Relaxed structures: P63/mmc Er(0001) on R-3m PdCoO2(0001)

4 cells of Er(0001) on 7 of PdCoO2(0001), with [2-1-10] along [41-50]; the film is strained by +4.4% and +4.4% in the plane and −2.8% along its normal. The learned potential PET-MAD placed the film on the substrate, for up to three pairs of terminations. DFT then relaxed up to 6 Å on each side of the interface, with the rest of the substrate held and the rest of the film rigid, and the same atoms of each slab alone.

The interface (Co14Er20O28Pd14), relaxed in r2SCAN+rVV10:
76
Lattice="-1.4085 7.3188 0 -5.634 -4.8792 0 0 0 38.4" pbc="T T F"
O -5.633 -1.619 7.568
O -2.816 -1.619 7.568
O -4.225 0.821 7.568
O -1.407 0.821 7.568
O -5.633 3.26 7.568
O -2.816 3.26 7.568
O -1.407 5.7 7.568
Co -5.634 -3.245 8.434
Co -4.226 -0.806 8.434
Co -1.409 -0.806 8.434
Co -5.634 1.634 8.434
Co -2.817 1.634 8.434
Co -4.226 4.073 8.434
Co -1.409 4.073 8.434
O -5.633 -4.872 9.421
O -4.224 -2.432 9.421
O -5.633 0.007 9.421
O -2.816 0.007 9.421
O -4.224 2.447 9.421
O -1.407 2.447 9.421
O -2.816 4.886 9.421
Pd -5.631 -4.877 11.384
Pd -4.223 -2.437 11.384
Pd -5.631 0.003 11.384
Pd -2.814 0.003 11.384
Pd -4.223 2.442 11.384
Pd -1.406 2.442 11.384
Pd -2.814 4.882 11.384
O -4.225 -2.424 13.38
O -5.625 -0.014 13.367
O -2.797 -0.005 13.38
O -0.008 0.006 13.368
O -1.405 2.44 13.389
O -4.208 2.452 13.367
O -2.824 4.87 13.381
Co -2.812 -1.626 14.35
Co -4.205 0.811 14.314
Co -5.629 3.269 14.316
Co -1.414 5.683 14.314
Co -5.629 -1.627 14.355
Co -1.403 0.813 14.355
Co -2.813 3.253 14.357
O -5.616 1.628 15.176
O -5.636 -3.259 15.314
O -4.216 -0.797 15.305
O -1.396 -0.824 15.304
O -2.817 1.633 15.319
O -4.238 4.066 15.313
O -1.397 4.065 15.309
Pd -5.798 1.604 17.201
Pd -5.862 -3.492 17.548
Pd -1.402 -1.159 17.523
Pd -4.022 -0.508 17.517
Pd -2.976 1.945 17.544
Pd -1.067 3.966 17.516
Pd -4.575 4.091 17.54
Er -4.797 -1.992 19.479
Er -1.929 0.455 19.487
Er -5.274 1.724 19.525
Er -2.681 4.173 19.482
Er -5.473 -4.005 22.426
Er -2.656 -1.55 22.441
Er -6.189 -0.335 22.422
Er -3.353 2.108 22.419
Er -4.762 -1.962 25.108
Er -1.945 0.477 25.108
Er -5.467 1.697 25.108
Er -2.65 4.137 25.108
Er -5.465 -3.998 27.906
Er -2.648 -1.558 27.906
Er -6.169 -0.339 27.906
Er -3.352 2.101 27.906
Er -4.761 -1.974 30.593
Er -1.944 0.466 30.593
Er -5.465 1.686 30.593
Er -2.648 4.125 30.593

The strained slab of P63/mmc Er(0001) alone (Er20), relaxed in r2SCAN+rVV10:
20
Lattice="-1.4085 7.3188 0 -5.634 -4.8792 0 0 0 24" pbc="T T F"
Er -4.622 -1.907 6.677
Er -1.806 0.536 6.682
Er -5.323 1.755 6.682
Er -2.51 4.189 6.681
Er -5.329 -3.947 9.299
Er -2.514 -1.509 9.298
Er -6.033 -0.29 9.298
Er -3.216 2.151 9.302
Er -4.622 -1.906 12.011
Er -1.805 0.534 12.011
Er -5.326 1.754 12.011
Er -2.509 4.194 12.011
Er -5.324 -3.941 14.809
Er -2.507 -1.502 14.809
Er -6.029 -0.282 14.809
Er -3.212 2.158 14.809
Er -4.621 -1.917 17.496
Er -1.804 0.523 17.496
Er -5.325 1.743 17.496
Er -2.508 4.182 17.496
